Relaxed structures: amorphous Co80B14C6

A learned potential made each cell by melting and quenching, and DFT then relaxed it at 0 K.

A cell of the glass, with its volume free (14 B, 6 C and 80 Co atoms), relaxed in r2SCAN:
100
Lattice="9.9316 0 0 0 9.9316 0 0 0 9.9316" pbc="T T T"
Co 6.403 8.582 0.162
Co 8.802 1.672 0.327
Co 3.825 8.488 0.285
Co 5.35 6.64 0.486
B 8.275 3.555 0.566
Co 3.012 0.939 0.699
B 2.061 7.445 0.661
Co 8.71 9.266 0.825
Co 6.668 4.707 0.925
Co 4.105 4.424 1.03
Co 9.029 5.341 1.095
Co 2.151 3.032 1.433
Co 1.566 5.373 1.42
Co 0.848 0.946 1.624
Co 4.813 2.225 1.613
B 4.56 0.097 1.693
Co 6.64 0.484 1.669
Co 0.319 7.707 1.806
Co 3.436 6.693 1.997
Co 2.495 8.983 2.069
Co 7.354 2.716 2.222
Co 9.729 3.262 2.173
Co 7.571 7.368 2.233
B 5.721 3.872 2.556
Co 5.32 8.329 2.567
Co 5.426 5.835 2.709
C 8.8 8.842 2.697
Co 8.828 0.836 2.8
Co 2.907 1.361 3.065
Co 9.737 5.76 3.121
Co 7.531 4.919 3.192
Co 3.806 3.848 3.372
Co 5.128 0.667 3.613
Co 1.469 4.331 3.64
Co 1.76 7.019 3.609
B 6.983 1.294 3.654
Co 0.942 9.515 3.656
Co 0.617 1.957 4.082
Co 7.354 9.268 4.088
Co 9.365 7.8 4.214
Co 3.39 9.031 4.151
C 2.421 2.732 4.298
Co 6.279 3.077 4.45
Co 6.638 6.91 4.398
Co 4.202 6.952 4.404
Co 9.091 3.873 4.641
B 8.432 6.034 4.694
Co 8.345 1.624 5.079
Co 4.034 2.434 5.338
Co 4.982 4.901 5.311
Co 2.671 5.546 5.306
C 4.334 0.361 5.362
Co 2.3 0.741 5.421
Co 0.312 5.875 5.57
Co 5.446 8.565 5.742
Co 9.799 9.62 5.716
Co 6.093 1.072 5.838
Co 2.023 7.896 5.774
Co 1.564 3.529 5.876
B 7.622 3.238 6.101
Co 7.313 5.231 6.115
C 5.847 6.566 6.105
Co 7.96 7.899 6.196
B 7.895 0.087 6.286
Co 0.247 1.76 6.719
Co 5.774 3.259 7.012
Co 4.101 6.648 7.013
Co 9.417 3.945 7.057
Co 3.544 4.277 7.129
Co 4.197 0.179 7.247
Co 0.307 7.88 7.344
Co 2.603 2.129 7.44
Co 1.552 9.89 7.425
Co 1.581 5.673 7.533
Co 7.756 1.86 7.558
Co 8.922 6.077 7.732
Co 6.67 9.483 7.762
B 5.77 1.441 7.942
Co 6.349 7.022 7.903
Co 2.695 8.016 8.167
B 8.143 8.145 8.211
Co 9.164 0.086 8.343
B 4.892 8.442 8.374
B 9.396 2.432 8.477
Co 7.651 4.258 8.629
B 2.972 0.223 8.843
Co 5.096 4.766 8.791
Co 4.229 2.532 9.012
Co 1.216 1.708 9.239
Co 2.439 3.971 9.217
C 6.624 5.729 9.215
C 9.403 8.226 9.242
Co 3.195 6.145 9.443
Co 5.12 0.437 9.541
B 7.268 0.55 9.469
Co 0.194 3.963 9.511
Co 0.595 6.647 9.493
Co 6.505 2.503 9.753
Co 8.002 6.89 9.811
Co 1.178 9.156 9.797

A cell of the glass, with its volume free (14 B, 6 C and 80 Co atoms), relaxed in r2SCAN:
100
Lattice="9.9216 0 0 0 9.9216 0 0 0 9.9216" pbc="T T T"
Co 7.641 0.48 0.043
C 1.981 9.241 0.106
Co 4.955 4.553 0.191
Co 3.744 2.106 0.305
C 4.816 8.089 0.314
Co 0.104 5.378 0.374
Co 6.765 7.92 0.391
Co 0.27 9.876 0.487
Co 5.324 0.06 0.557
C 9.544 3.585 0.623
Co 3.588 6.639 0.733
Co 9.014 7.575 0.929
Co 9.11 1.876 1.303
Co 1.369 7.667 1.254
Co 7.625 3.88 1.473
Co 3.205 9.215 1.524
B 1.873 5.613 1.557
B 8.363 5.847 1.741
Co 2.863 3.732 1.761
Co 1.885 1.505 1.873
Co 6.277 5.847 1.921
B 6.785 9.24 1.886
Co 6.812 1.382 2.091
Co 5.392 3.257 2.102
Co 5.122 8.03 2.234
Co 0.413 3.798 2.313
Co 8.65 9.651 2.34
Co 4.352 1.108 2.582
Co 4.169 5.367 2.738
Co 0.251 6.206 2.81
Co 2.841 7.236 3.039
Co 1.3 9.352 2.951
Co 7.618 7.496 3.148
B 9.638 8.086 3.069
Co 8.185 2.828 3.504
B 1.844 2.959 3.475
Co 0.068 1.347 3.562
Co 8.406 5.055 3.652
Co 2.045 4.987 3.841
Co 6.116 9.555 3.793
B 7.865 0.798 3.926
Co 3.917 3.083 3.918
Co 6.127 4.52 3.986
Co 2.398 1.255 4.255
Co 6.186 2.061 4.322
Co 5.317 6.96 4.258
Co 3.657 9.069 4.299
B 9.064 7.073 4.567
B 4.418 1.147 4.68
Co 1.07 7.6 4.679
Co 0.234 3.326 4.763
Co 9.134 9.252 4.76
B 1.451 9.562 4.922
Co 4.108 4.95 5.176
Co 0.169 5.475 5.528
Co 7.534 6.074 5.544
Co 3.184 6.935 5.476
Co 6.827 8.245 5.643
Co 8.502 1.612 5.697
Co 2.409 3.291 5.797
Co 7.579 3.698 5.815
Co 5.828 0.484 6.078
B 5.884 4.684 6.065
Co 0.864 1.058 6.202
Co 3.287 0.784 6.389
Co 4.952 2.781 6.357
C 1.463 6.84 6.439
Co 5.321 6.492 6.653
Co 4.439 8.637 6.708
Co 1.927 8.73 6.685
Co 9.508 7.539 6.753
Co 8.047 9.665 6.906
Co 0.402 3.36 7.202
C 8.502 2.841 7.305
Co 3.979 4.671 7.524
B 0.165 9.47 7.462
C 2.072 4.202 7.611
Co 8.614 5.083 7.551
Co 6.89 1.875 7.669
Co 7.303 7.071 7.8
Co 0.968 5.705 7.904
Co 3.047 6.802 7.885
Co 2.807 2.531 8.021
Co 6.325 4.344 8.023
Co 4.695 0.984 8.278
Co 9.354 1.271 8.34
Co 6.192 9.126 8.263
Co 1.813 0.549 8.513
B 4.751 3.059 8.54
B 9.197 6.667 8.804
Co 1.009 8.043 8.841
Co 5.247 6.634 8.947
Co 8.672 8.701 8.859
Co 3.567 8.808 8.998
Co 8.355 3.337 9.159
Co 2.583 4.588 9.48
Co 7.553 5.678 9.738
B 1.825 6.37 9.673
Co 1.133 2.603 9.842
Co 6.177 2.381 9.873

A cell of the glass, with its volume free (14 B, 6 C and 80 Co atoms), relaxed in r2SCAN:
100
Lattice="9.9172 0 0 0 9.9172 0 0 0 9.9172" pbc="T T T"
Co 2.492 0.165 0.133
Co 1.466 6.444 0.21
B 4.634 4.823 0.545
Co 7.562 4.922 0.587
Co 2.549 4.343 0.713
B 5.597 1.409 0.872
Co 0.676 8.76 0.915
Co 8.165 2.538 1.007
Co 0.029 4.384 1.122
C 4.996 7.83 1.091
Co 3.672 2.08 1.202
Co 5.873 3.367 1.2
Co 9.124 6.84 1.197
Co 0.142 1.037 1.287
Co 3.634 6.432 1.31
Co 4.612 9.693 1.517
Co 7.258 0.453 1.579
Co 6.912 7.758 1.643
B 2.161 0.874 1.929
C 9.663 2.817 2.188
Co 2.605 8.754 2.234
Co 1.663 2.754 2.446
Co 5.84 5.583 2.398
Co 3.951 4.082 2.602
Co 8.888 8.977 2.582
Co 1.766 5.395 2.651
B 9.548 5.629 2.721
Co 7.853 4.19 2.821
Co 5.516 1.622 2.928
Co 0.726 7.462 2.957
Co 4.699 7.738 2.963
B 5.861 3.622 3.25
B 2.823 7.002 3.327
Co 8.921 1.579 3.373
Co 1.031 0.185 3.499
C 7.179 0.944 3.56
Co 3.272 1.222 3.639
Co 8.08 6.762 3.599
Co 6.607 9.08 3.634
B 4.558 9.596 3.612
Co 0.124 3.934 3.746
B 6.087 6.936 4.154
Co 2.529 4.167 4.463
B 9.868 5.953 4.464
Co 6.97 2.568 4.637
Co 4.103 6.047 4.621
Co 2.846 8.733 4.647
Co 6.251 4.957 4.741
Co 4.564 3.17 4.927
Co 9.731 8.461 4.906
C 9.811 0.728 4.978
Co 1.492 2.222 5.045
Co 1.709 6.578 5.039
Co 5.229 0.797 5.208
Co 8.385 4.736 5.227
Co 7.954 0.401 5.282
Co 5.099 8.369 5.358
Co 9.164 2.556 5.667
B 3.322 1.433 5.82
Co 7.397 7.88 5.756
B 5.648 6.498 5.917
Co 1.353 0.165 6.11
Co 0.783 4.563 6.101
B 1.424 8.106 6.231
B 2.773 5.336 6.283
C 6.748 1.55 6.352
Co 9.343 6.618 6.443
Co 3.412 7.237 6.714
Co 2.837 3.361 6.78
Co 4.777 4.824 6.77
Co 7.137 3.377 6.935
Co 3.954 9.604 7.002
Co 9.136 9.127 7.082
Co 5.01 2.154 7.177
B 8.964 4.506 7.152
Co 7.127 5.717 7.202
Co 6.426 9.759 7.292
Co 0.625 2.506 7.486
Co 8.351 1.352 7.595
Co 1.428 6.453 7.638
Co 5.428 7.561 7.65
Co 2.6 1.325 7.888
Co 1.96 8.768 8.114
Co 7.676 7.735 8.304
Co 1.261 4.406 8.624
Co 0.463 0.533 8.745
Co 3.554 5.684 8.735
Co 5.928 4.235 8.815
Co 8.763 3.364 8.859
Co 9.138 5.729 8.87
Co -0.001 7.897 8.88
Co 3.81 3.235 8.982
Co 4.555 0.755 9.114
Co 6.645 1.926 9.097
Co 3.785 8.128 9.406
Co 8.323 9.8 9.48
Co 6.088 9.018 9.618
Co 5.764 6.493 9.813
Co 1.534 2.383 9.859
C 7.659 6.752 9.914

A cell of the glass, with its volume free (14 B, 6 C and 80 Co atoms), relaxed in r2SCAN:
100
Lattice="9.9255 0 0 0 9.9255 0 0 0 9.9255" pbc="T T T"
B 4.789 1.438 0.15
Co 2.054 7.313 0.248
Co 4.765 4.68 0.365
Co 9.21 0.643 0.822
Co 2.921 1.759 0.967
C 9.206 2.533 1.011
Co 0.563 5.516 1.091
Co 7.537 8.55 1.146
Co 6.733 6.208 1.218
Co 3.537 9.149 1.192
Co 7.303 2.144 1.307
Co 1.003 3.236 1.32
B 6.48 4.024 1.315
Co 3.911 6.55 1.444
Co 8.488 4.299 1.503
Co 0.057 8.29 1.467
Co 5.596 0.263 1.622
Co 4.963 2.667 1.869
Co 3.044 4.36 1.999
B 1.929 8.519 2.072
Co 1.277 0.554 2.227
Co 5.484 7.906 2.292
Co 8.815 6.52 2.562
Co 1.708 6.585 2.647
Co 7.689 0.451 2.669
Co 9.288 2.28 2.935
Co 5.555 5.019 2.858
Co 3.705 0.806 3.303
Co 2.087 2.631 3.324
B 5.726 1.473 3.405
Co 6.956 3.114 3.392
Co 3.47 8.219 3.424
Co 0.251 4.544 3.545
C 2.16 4.926 3.564
Co 8.529 8.675 3.724
B 9.758 0.518 3.808
Co 6.789 7.016 3.883
Co 3.77 5.931 3.977
Co 1.014 8.648 3.955
Co 6.012 9.369 4.018
Co 4.474 3.191 4.136
B 1.602 0.675 4.283
Co 7.902 4.994 4.312
Co 7.803 1.18 4.791
B 8.561 3.18 4.877
Co 1.518 6.27 4.966
Co 9.255 6.857 4.984
Co 0.506 2.341 5.113
Co 2.312 4.143 5.266
Co 5.678 5.199 5.346
Co 3.012 9.484 5.328
Co 5.147 0.999 5.421
B 2.951 7.539 5.369
Co 2.812 1.808 5.545
Co 5.03 7.761 5.459
Co 9.743 0.108 5.813
Co 6.509 2.959 5.786
B 7.314 6.429 5.811
Co 7.477 8.48 5.897
Co 9.869 4.665 6.025
Co 1.125 8.102 6.339
Co 4.179 3.368 6.428
Co 3.71 5.943 6.405
Co 8.833 2.584 6.889
Co 7.628 4.695 6.852
B 3.805 0.403 6.953
C 0.474 1.561 6.955
B 9.168 8.607 7.022
Co 7.358 0.712 7.072
Co 1.574 3.189 7.308
Co 8.844 6.606 7.318
Co 5.558 9.186 7.331
Co 6.123 6.801 7.431
Co 3.255 8.194 7.437
Co 1.83 0.414 7.49
Co 1.511 5.916 7.485
Co 5.284 1.691 7.699
B 6.976 2.961 7.784
B 3.15 4.577 7.781
Co 5.341 4.564 7.92
Co 9.388 0.386 8.298
Co 7.7 8.434 8.488
Co 9.695 4.539 8.598
Co 0.382 8.041 8.641
Co 3.456 2.721 8.819
Co 3.864 6.365 8.797
Co 3.836 0.153 8.935
Co 0.91 2.123 9.236
Co 8.388 2.55 9.217
Co 7.352 4.824 9.229
C 0.708 6.189 9.199
B 5.788 6.168 9.322
Co 6.652 0.47 9.45
C 3.557 8.23 9.389
Co 5.972 2.883 9.533
Co 2.233 4.675 9.567
Co 5.482 8.125 9.704
C 9.043 8.918 9.821
Co 8.742 6.603 9.875
Co 1.545 9.77 9.867
